Relaxed structures from a DFT study of the reaction ZnEt2 → ZnEt* + Et* (dissociative adsorption) on bare TiN(100)

They can include metastable forms and reference structures, such as a clean host or a free molecule. Learned potentials proposed many of the starting structures, and made any amorphous part.

A slab (C4H10N52Ti52Zn), relaxed in r2SCAN+rVV10 with the first 52 atoms held:
119
Lattice="10.77 0 0 0 10.77 0 0 0 25" pbc="T T F"
N 0 0 6
Ti 2.071 0.414 6
N 4.142 0.828 6
Ti 6.213 1.243 6
N 8.285 1.657 6
Ti 10.356 2.071 6
N 1.657 2.485 6
Ti 3.728 2.9 6
N 5.799 3.314 6
Ti 7.87 3.728 6
N 9.941 4.142 6
Ti 1.243 4.557 6
N 3.314 4.971 6
Ti 5.385 5.385 6
N 7.456 5.799 6
Ti 9.527 6.213 6
N 0.828 6.628 6
Ti 2.9 7.042 6
N 4.971 7.456 6
Ti 7.042 7.87 6
N 9.113 8.285 6
Ti 0.414 8.699 6
N 2.485 9.113 6
Ti 4.557 9.527 6
N 6.628 9.941 6
Ti 8.699 10.356 6
Ti 0 0 8.112
N 2.071 0.414 8.112
Ti 4.142 0.828 8.112
N 6.213 1.243 8.112
Ti 8.285 1.657 8.112
N 10.356 2.071 8.112
Ti 1.657 2.485 8.112
N 3.728 2.9 8.112
Ti 5.799 3.314 8.112
N 7.87 3.728 8.112
Ti 9.941 4.142 8.112
N 1.243 4.557 8.112
Ti 3.314 4.971 8.112
N 5.385 5.385 8.112
Ti 7.456 5.799 8.112
N 9.527 6.213 8.112
Ti 0.828 6.628 8.112
N 2.9 7.042 8.112
Ti 4.971 7.456 8.112
N 7.042 7.87 8.112
Ti 9.113 8.285 8.112
N 0.414 8.699 8.112
Ti 2.485 9.113 8.112
N 4.557 9.527 8.112
Ti 6.628 9.941 8.112
N 8.699 10.356 8.112
Ti 2.058 0.41 10.235
N 4.14 0.827 10.238
Ti 6.212 1.241 10.218
N 8.282 1.657 10.24
N 1.659 2.484 10.238
Ti 3.73 2.901 10.218
N 5.802 3.315 10.239
Ti 7.885 3.732 10.237
Ti 1.228 4.552 10.232
N 3.311 4.972 10.24
Ti 5.388 5.387 10.222
N 7.458 5.8 10.241
Ti 9.53 6.202 10.234
N 0.828 6.63 10.243
Ti 2.899 7.043 10.225
N 4.971 7.456 10.239
Ti 7.043 7.869 10.225
N 9.114 8.283 10.242
Ti 0.411 8.71 10.235
N 2.483 9.112 10.241
Ti 4.553 9.525 10.222
N 6.629 9.94 10.24
Ti 8.712 10.36 10.233
N 10.769 0.003 10.254
Ti 10.355 2.072 10.252
N 9.942 4.14 10.254
Ti 4.151 0.822 12.233
Ti 8.226 1.647 12.231
Ti 1.715 2.496 12.227
Ti 5.789 3.321 12.234
Ti 3.316 4.979 12.234
Ti 7.45 5.798 12.237
Ti 0.832 6.631 12.238
Ti 4.97 7.456 12.235
Ti 9.108 8.282 12.237
Ti 2.49 9.113 12.238
Ti 6.625 9.932 12.234
Ti 9.942 4.16 12.31
Ti 0.002 10.751 12.307
N 2.083 0.416 12.377
N 6.209 1.24 12.389
N 10.356 2.071 12.354
N 3.732 2.902 12.391
N 7.856 3.726 12.383
N 1.256 4.561 12.378
N 5.385 5.387 12.389
N 9.525 6.219 12.387
N 2.902 7.042 12.389
N 7.038 7.869 12.389
N 0.417 8.693 12.388
N 4.556 9.525 12.39
N 8.684 10.351 12.383
Zn 10.374 2.08 14.424
H 9.667 4.73 14.448
H 10.74 10.139 14.459
C 0.026 0.255 15.117
C 10.05 3.93 15.107
H 2.203 0.405 15.162
H 1.346 4.631 15.179
H 9.978 0.059 15.822
C 1.373 0.213 15.849
H 9.211 3.793 15.801
C 0.498 4.484 15.856
H 0.292 5.447 16.335
H 1.56 10.014 16.324
H 1.425 0.972 16.633
H 0.83 3.798 16.639

A slab (C4H10N52Ti52Zn), relaxed in r2SCAN+rVV10 with the first 52 atoms held:
119
Lattice="10.77 0 0 0 10.77 0 0 0 25" pbc="T T F"
N 0 0 6
Ti 2.071 0.414 6
N 4.142 0.828 6
Ti 6.213 1.243 6
N 8.285 1.657 6
Ti 10.356 2.071 6
N 1.657 2.485 6
Ti 3.728 2.9 6
N 5.799 3.314 6
Ti 7.87 3.728 6
N 9.941 4.142 6
Ti 1.243 4.557 6
N 3.314 4.971 6
Ti 5.385 5.385 6
N 7.456 5.799 6
Ti 9.527 6.213 6
N 0.828 6.628 6
Ti 2.9 7.042 6
N 4.971 7.456 6
Ti 7.042 7.87 6
N 9.113 8.285 6
Ti 0.414 8.699 6
N 2.485 9.113 6
Ti 4.557 9.527 6
N 6.628 9.941 6
Ti 8.699 10.356 6
Ti 0 0 8.112
N 2.071 0.414 8.112
Ti 4.142 0.828 8.112
N 6.213 1.243 8.112
Ti 8.285 1.657 8.112
N 10.356 2.071 8.112
Ti 1.657 2.485 8.112
N 3.728 2.9 8.112
Ti 5.799 3.314 8.112
N 7.87 3.728 8.112
Ti 9.941 4.142 8.112
N 1.243 4.557 8.112
Ti 3.314 4.971 8.112
N 5.385 5.385 8.112
Ti 7.456 5.799 8.112
N 9.527 6.213 8.112
Ti 0.828 6.628 8.112
N 2.9 7.042 8.112
Ti 4.971 7.456 8.112
N 7.042 7.87 8.112
Ti 9.113 8.285 8.112
N 0.414 8.699 8.112
Ti 2.485 9.113 8.112
N 4.557 9.527 8.112
Ti 6.628 9.941 8.112
N 8.699 10.356 8.112
N 0.001 0.002 10.24
Ti 2.072 0.415 10.225
N 4.142 0.831 10.241
Ti 6.21 1.257 10.236
N 8.284 1.654 10.24
Ti 10.351 2.085 10.234
N 1.659 2.486 10.242
Ti 3.739 2.902 10.235
Ti 1.232 4.553 10.234
N 3.312 4.97 10.243
Ti 5.389 5.371 10.232
N 7.456 5.801 10.238
Ti 9.532 6.2 10.235
N 0.83 6.625 10.241
Ti 2.898 7.041 10.225
N 4.97 7.454 10.239
Ti 7.04 7.872 10.218
N 9.115 8.282 10.238
Ti 0.417 8.696 10.222
N 2.485 9.113 10.239
Ti 4.554 9.53 10.222
N 6.626 9.945 10.239
Ti 8.7 10.354 10.218
N 5.802 3.315 10.254
Ti 7.871 3.727 10.252
N 9.939 4.141 10.254
Ti 4.143 0.823 12.237
Ti 8.294 1.599 12.231
Ti 1.661 2.48 12.237
Ti 3.311 4.974 12.238
Ti 7.446 5.857 12.226
Ti 0.828 6.632 12.238
Ti 4.962 7.458 12.234
Ti 9.12 8.293 12.233
Ti 2.485 9.113 12.235
Ti 6.621 9.932 12.234
Ti 0.01 10.767 12.234
Ti 5.781 3.314 12.308
Ti 9.959 4.145 12.308
N 2.072 0.411 12.389
N 6.216 1.229 12.384
N 10.361 2.056 12.383
N 3.722 2.897 12.389
N 7.871 3.728 12.354
N 1.248 4.56 12.387
N 5.381 5.398 12.377
N 9.525 6.226 12.378
N 2.899 7.045 12.389
N 7.04 7.875 12.391
N 0.417 8.699 12.39
N 4.554 9.527 12.389
N 8.701 10.351 12.389
Zn 7.867 3.752 14.424
H 5.222 3.04 14.456
H 10.583 4.124 14.455
C 6.019 3.433 15.113
C 9.696 4.165 15.113
H 5.301 5.493 15.159
H 9.543 6.341 15.187
H 6.157 2.601 15.816
H 9.894 3.337 15.806
C 5.458 4.657 15.847
C 9.733 5.502 15.863
H 4.498 4.448 16.333
H 10.7 5.684 16.345
H 6.143 5.006 16.623
H 8.971 5.543 16.645

A slab (C4H10N52Ti52Zn), relaxed in r2SCAN+rVV10 with the first 52 atoms held:
119
Lattice="10.77 0 0 0 10.77 0 0 0 25" pbc="T T F"
N 0 0 6
Ti 2.071 0.414 6
N 4.142 0.828 6
Ti 6.213 1.243 6
N 8.285 1.657 6
Ti 10.356 2.071 6
N 1.657 2.485 6
Ti 3.728 2.9 6
N 5.799 3.314 6
Ti 7.87 3.728 6
N 9.941 4.142 6
Ti 1.243 4.557 6
N 3.314 4.971 6
Ti 5.385 5.385 6
N 7.456 5.799 6
Ti 9.527 6.213 6
N 0.828 6.628 6
Ti 2.9 7.042 6
N 4.971 7.456 6
Ti 7.042 7.87 6
N 9.113 8.285 6
Ti 0.414 8.699 6
N 2.485 9.113 6
Ti 4.557 9.527 6
N 6.628 9.941 6
Ti 8.699 10.356 6
Ti 0 0 8.112
N 2.071 0.414 8.112
Ti 4.142 0.828 8.112
N 6.213 1.243 8.112
Ti 8.285 1.657 8.112
N 10.356 2.071 8.112
Ti 1.657 2.485 8.112
N 3.728 2.9 8.112
Ti 5.799 3.314 8.112
N 7.87 3.728 8.112
Ti 9.941 4.142 8.112
N 1.243 4.557 8.112
Ti 3.314 4.971 8.112
N 5.385 5.385 8.112
Ti 7.456 5.799 8.112
N 9.527 6.213 8.112
Ti 0.828 6.628 8.112
N 2.9 7.042 8.112
Ti 4.971 7.456 8.112
N 7.042 7.87 8.112
Ti 9.113 8.285 8.112
N 0.414 8.699 8.112
Ti 2.485 9.113 8.112
N 4.557 9.527 8.112
Ti 6.628 9.941 8.112
N 8.699 10.356 8.112
N 0.001 0.005 10.246
Ti 2.067 0.423 10.228
N 4.145 0.827 10.236
Ti 6.218 1.242 10.223
N 8.29 1.661 10.245
N 1.657 2.484 10.24
Ti 3.713 2.899 10.225
N 5.8 3.314 10.239
Ti 7.885 3.729 10.225
N 9.941 4.144 10.241
N 3.307 4.967 10.245
Ti 5.38 5.386 10.223
N 7.453 5.801 10.235
Ti 9.532 6.203 10.226
N 0.829 6.623 10.245
Ti 2.896 7.033 10.226
N 4.969 7.455 10.238
Ti 7.041 7.875 10.222
N 9.114 8.286 10.239
Ti 0.415 8.699 10.227
N 2.485 9.112 10.241
Ti 4.557 9.523 10.221
N 6.63 9.943 10.238
Ti 8.702 10.364 10.222
Ti 10.369 2.091 10.27
Ti 1.23 4.538 10.273
Ti 4.168 0.816 12.226
Ti 8.281 1.652 12.243
Ti 5.801 3.313 12.229
Ti 3.329 4.977 12.243
Ti 7.431 5.815 12.225
Ti 0.832 6.647 12.243
Ti 4.966 7.462 12.233
Ti 9.11 8.284 12.231
Ti 2.488 9.115 12.233
Ti 6.632 9.938 12.233
Ti 10.764 10.76 12.244
Ti 1.706 2.442 12.283
Ti 9.885 4.175 12.284
N 2.083 0.397 12.373
N 6.219 1.241 12.391
N 10.354 2.065 12.431
N 3.748 2.894 12.356
N 7.853 3.732 12.372
N 1.247 4.565 12.443
N 5.38 5.387 12.392
N 9.513 6.232 12.355
N 2.901 7.044 12.39
N 7.039 7.874 12.389
N 0.413 8.699 12.397
N 4.561 9.525 12.388
N 8.699 10.357 12.389
H 2.579 1.746 14.47
Zn 0.559 3.536 14.468
H 8.906 4.719 14.467
H 3.638 4.039 14.899
H 10.623 6.575 14.869
C 2.103 2.493 15.113
C 9.779 4.571 15.11
C 3.168 3.435 15.684
C 10.247 5.92 15.665
H 1.656 1.896 15.919
H 9.401 3.938 15.923
H 3.979 2.894 16.184
H 9.44 6.471 16.16
H 2.749 4.133 16.414
H 0.285 5.808 16.393

A slab (C4H10N52Ti52Zn), relaxed in r2SCAN+rVV10 with the first 52 atoms held:
119
Lattice="10.77 0 0 0 10.77 0 0 0 25" pbc="T T F"
N 0 0 6
Ti 2.071 0.414 6
N 4.142 0.828 6
Ti 6.214 1.243 6
N 8.285 1.657 6
Ti 10.356 2.071 6
N 1.657 2.485 6
Ti 3.728 2.9 6
N 5.799 3.314 6
Ti 7.87 3.728 6
N 9.942 4.142 6
Ti 1.243 4.557 6
N 3.314 4.971 6
Ti 5.385 5.385 6
N 7.456 5.799 6
Ti 9.527 6.214 6
N 0.828 6.628 6
Ti 2.9 7.042 6
N 4.971 7.456 6
Ti 7.042 7.87 6
N 9.113 8.285 6
Ti 0.414 8.699 6
N 2.485 9.113 6
Ti 4.557 9.527 6
N 6.628 9.942 6
Ti 8.699 10.356 6
Ti 0 0 8.112
N 2.071 0.414 8.112
Ti 4.142 0.828 8.112
N 6.214 1.243 8.112
Ti 8.285 1.657 8.112
N 10.356 2.071 8.112
Ti 1.657 2.485 8.112
N 3.728 2.9 8.112
Ti 5.799 3.314 8.112
N 7.87 3.728 8.112
Ti 9.942 4.142 8.112
N 1.243 4.557 8.112
Ti 3.314 4.971 8.112
N 5.385 5.385 8.112
Ti 7.456 5.799 8.112
N 9.527 6.214 8.112
Ti 0.828 6.628 8.112
N 2.9 7.042 8.112
Ti 4.971 7.456 8.112
N 7.042 7.87 8.112
Ti 9.113 8.285 8.112
N 0.414 8.699 8.112
Ti 2.485 9.113 8.112
N 4.557 9.527 8.112
Ti 6.628 9.942 8.112
N 8.699 10.356 8.112
Ti 2.072 0.414 10.224
N 4.143 0.826 10.243
Ti 6.21 1.253 10.235
N 8.282 1.657 10.241
Ti 10.353 2.068 10.223
N 1.659 2.484 10.239
Ti 3.741 2.903 10.232
Ti 7.855 3.725 10.236
N 9.938 4.14 10.238
Ti 1.242 4.555 10.217
N 3.313 4.971 10.237
N 7.46 5.799 10.24
Ti 9.53 6.215 10.217
N 0.832 6.629 10.238
Ti 2.914 7.046 10.235
Ti 7.028 7.866 10.233
N 9.111 8.286 10.24
Ti 0.418 8.701 10.222
N 2.488 9.115 10.241
Ti 4.56 9.516 10.234
N 6.628 9.943 10.242
Ti 8.698 10.357 10.224
N 0 10.769 10.239
N 5.798 3.316 10.254
Ti 5.387 5.385 10.253
N 4.971 7.453 10.254
Ti 4.139 0.824 12.238
Ti 8.291 1.66 12.237
Ti 1.655 2.475 12.233
Ti 9.951 4.137 12.233
Ti 3.256 4.961 12.227
Ti 7.514 5.808 12.231
Ti 0.82 6.636 12.232
Ti 9.115 8.292 12.234
Ti 2.481 9.113 12.238
Ti 6.634 9.946 12.236
Ti 0 10.768 12.235
Ti 5.798 3.295 12.308
Ti 4.97 7.475 12.309
N 2.068 0.414 12.389
N 6.216 1.237 12.389
N 10.356 2.069 12.388
N 3.715 2.896 12.377
N 7.885 3.73 12.383
N 1.239 4.554 12.39
N 5.385 5.385 12.353
N 9.532 6.216 12.39
N 2.888 7.039 12.378
N 7.057 7.875 12.383
N 0.415 8.701 12.39
N 4.553 9.533 12.388
N 8.702 10.357 12.388
Zn 5.362 5.383 14.424
H 6.067 2.736 14.457
H 5.011 8.102 14.452
C 5.675 3.534 15.114
C 4.956 7.216 15.109
H 3.611 2.827 15.16
H 2.779 7.084 15.171
C 4.449 2.977 15.847
H 6.506 3.67 15.818
H 5.781 7.406 15.807
C 3.616 7.265 15.853
H 4.652 2.014 16.329
H 3.441 8.234 16.334
H 4.105 3.661 16.627
H 3.563 6.503 16.633

A slab (C4H10N52Ti52Zn), relaxed in r2SCAN+rVV10 with the first 52 atoms held:
119
Lattice="10.77 0 0 0 10.77 0 0 0 25" pbc="T T F"
N 0 0 6
Ti 2.071 0.414 6
N 4.142 0.828 6
Ti 6.213 1.243 6
N 8.285 1.657 6
Ti 10.356 2.071 6
N 1.657 2.485 6
Ti 3.728 2.9 6
N 5.799 3.314 6
Ti 7.87 3.728 6
N 9.941 4.142 6
Ti 1.243 4.557 6
N 3.314 4.971 6
Ti 5.385 5.385 6
N 7.456 5.799 6
Ti 9.527 6.213 6
N 0.828 6.628 6
Ti 2.9 7.042 6
N 4.971 7.456 6
Ti 7.042 7.87 6
N 9.113 8.285 6
Ti 0.414 8.699 6
N 2.485 9.113 6
Ti 4.557 9.527 6
N 6.628 9.941 6
Ti 8.699 10.356 6
Ti 0 0 8.112
N 2.071 0.414 8.112
Ti 4.142 0.828 8.112
N 6.213 1.243 8.112
Ti 8.285 1.657 8.112
N 10.356 2.071 8.112
Ti 1.657 2.485 8.112
N 3.728 2.9 8.112
Ti 5.799 3.314 8.112
N 7.87 3.728 8.112
Ti 9.941 4.142 8.112
N 1.243 4.557 8.112
Ti 3.314 4.971 8.112
N 5.385 5.385 8.112
Ti 7.456 5.799 8.112
N 9.527 6.213 8.112
Ti 0.828 6.628 8.112
N 2.9 7.042 8.112
Ti 4.971 7.456 8.112
N 7.042 7.87 8.112
Ti 9.113 8.285 8.112
N 0.414 8.699 8.112
Ti 2.485 9.113 8.112
N 4.557 9.527 8.112
Ti 6.628 9.941 8.112
N 8.699 10.356 8.112
N 0 0 10.239
Ti 2.072 0.413 10.224
N 4.143 0.826 10.243
Ti 6.21 1.253 10.234
N 8.283 1.656 10.241
Ti 10.353 2.068 10.222
N 1.659 2.484 10.24
Ti 3.742 2.903 10.233
Ti 7.856 3.724 10.236
N 9.938 4.14 10.239
Ti 1.241 4.554 10.217
N 3.312 4.971 10.238
N 7.459 5.799 10.241
Ti 9.529 6.215 10.218
N 0.831 6.629 10.239
Ti 2.913 7.046 10.235
Ti 7.028 7.866 10.234
N 9.111 8.286 10.24
Ti 0.418 8.701 10.222
N 2.488 9.114 10.241
Ti 4.559 9.516 10.234
N 6.627 9.943 10.242
Ti 8.698 10.357 10.225
N 5.798 3.316 10.253
Ti 5.386 5.385 10.252
N 4.971 7.453 10.254
Ti 0 0 12.235
Ti 4.138 0.824 12.238
Ti 8.29 1.658 12.237
Ti 1.655 2.476 12.234
Ti 9.951 4.135 12.234
Ti 3.255 4.961 12.227
Ti 7.515 5.809 12.231
Ti 0.819 6.634 12.233
Ti 9.115 8.294 12.233
Ti 2.481 9.113 12.239
Ti 6.632 9.945 12.237
Ti 5.798 3.295 12.308
Ti 4.969 7.475 12.308
N 2.068 0.413 12.389
N 6.216 1.237 12.388
N 10.356 2.068 12.389
N 3.714 2.895 12.379
N 7.884 3.73 12.383
N 1.238 4.554 12.391
N 5.385 5.385 12.354
N 9.532 6.215 12.389
N 2.887 7.04 12.378
N 7.057 7.875 12.383
N 0.414 8.701 12.39
N 4.554 9.532 12.389
N 8.702 10.356 12.388
H 6.048 2.73 14.449
Zn 5.366 5.383 14.425
H 5.008 8.099 14.46
C 5.692 3.538 15.113
C 4.954 7.211 15.116
H 3.62 2.86 15.224
H 2.776 7.084 15.163
H 6.547 3.663 15.789
H 5.775 7.401 15.819
C 4.481 3.001 15.885
C 3.609 7.255 15.851
H 3.432 8.218 16.344
H 4.683 2.038 16.367
H 3.55 6.483 16.622
H 4.169 3.694 16.671

A slab (C4H10N52Ti52Zn), relaxed in r2SCAN+rVV10 with the first 52 atoms held:
119
Lattice="10.77 0 0 0 10.77 0 0 0 25" pbc="T T F"
N 0 0 6
Ti 2.071 0.414 6
N 4.142 0.828 6
Ti 6.214 1.243 6
N 8.285 1.657 6
Ti 10.356 2.071 6
N 1.657 2.485 6
Ti 3.728 2.9 6
N 5.799 3.314 6
Ti 7.87 3.728 6
N 9.942 4.142 6
Ti 1.243 4.557 6
N 3.314 4.971 6
Ti 5.385 5.385 6
N 7.456 5.799 6
Ti 9.527 6.214 6
N 0.828 6.628 6
Ti 2.9 7.042 6
N 4.971 7.456 6
Ti 7.042 7.87 6
N 9.113 8.285 6
Ti 0.414 8.699 6
N 2.485 9.113 6
Ti 4.557 9.527 6
N 6.628 9.942 6
Ti 8.699 10.356 6
Ti 0 0 8.112
N 2.071 0.414 8.112
Ti 4.142 0.828 8.112
N 6.214 1.243 8.112
Ti 8.285 1.657 8.112
N 10.356 2.071 8.112
Ti 1.657 2.485 8.112
N 3.728 2.9 8.112
Ti 5.799 3.314 8.112
N 7.87 3.728 8.112
Ti 9.942 4.142 8.112
N 1.243 4.557 8.112
Ti 3.314 4.971 8.112
N 5.385 5.385 8.112
Ti 7.456 5.799 8.112
N 9.527 6.214 8.112
Ti 0.828 6.628 8.112
N 2.9 7.042 8.112
Ti 4.971 7.456 8.112
N 7.042 7.87 8.112
Ti 9.113 8.285 8.112
N 0.414 8.699 8.112
Ti 2.485 9.113 8.112
N 4.557 9.527 8.112
Ti 6.628 9.942 8.112
N 8.699 10.356 8.112
Ti 2.068 0.416 10.225
N 4.143 0.828 10.238
Ti 6.214 1.247 10.22
N 1.655 2.485 10.25
Ti 3.726 2.904 10.222
N 5.798 3.317 10.242
Ti 7.866 3.758 10.225
Ti 1.238 4.555 10.223
N 3.321 4.974 10.24
Ti 5.414 5.393 10.224
N 7.456 5.8 10.246
Ti 9.494 6.211 10.219
N 0.825 6.625 10.24
Ti 2.908 7.041 10.22
N 4.972 7.455 10.239
Ti 7.046 7.838 10.222
N 9.112 8.283 10.241
Ti 0.414 8.694 10.225
N 2.488 9.111 10.238
Ti 4.56 9.524 10.221
N 6.628 9.934 10.24
Ti 8.698 10.349 10.226
N 10.768 10.765 10.248
N 8.281 1.662 10.251
Ti 10.352 2.067 10.3
N 9.94 4.144 10.251
Ti 4.153 0.819 12.234
Ti 8.209 1.639 12.243
Ti 1.73 2.496 12.249
Ti 5.789 3.325 12.238
Ti 9.929 4.215 12.246
Ti 3.308 4.982 12.232
Ti 0.847 6.637 12.23
Ti 4.969 7.457 12.235
Ti 2.498 9.109 12.234
Ti 6.624 9.936 12.229
Ti 0.009 10.692 12.246
N 9.538 6.213 12.348
N 7.029 7.879 12.345
Ti 9.102 8.271 12.25
N 2.08 0.408 12.387
N 6.209 1.243 12.393
N 3.729 2.902 12.394
N 7.862 3.728 12.371
N 1.247 4.565 12.388
N 5.377 5.386 12.375
N 2.903 7.042 12.388
N 0.419 8.693 12.394
N 4.557 9.525 12.388
N 8.69 10.345 12.39
N 10.354 2.07 12.454
Ti 7.437 5.804 12.506
Zn 10.327 2.025 14.315
C 7.63 5.98 14.666
H 9.229 7.47 14.709
H 8.24 5.121 14.983
H 7.607 8.136 14.978
H 6.64 5.834 15.119
C 8.25 7.273 15.181
C 10.261 1.768 16.216
H 0.395 10.548 16.243
H 9.409 10.524 16.156
H 8.451 7.274 16.261
C 10.261 0.283 16.591
H 9.363 2.266 16.589
H 0.345 2.284 16.662
H 10.209 0.148 17.676
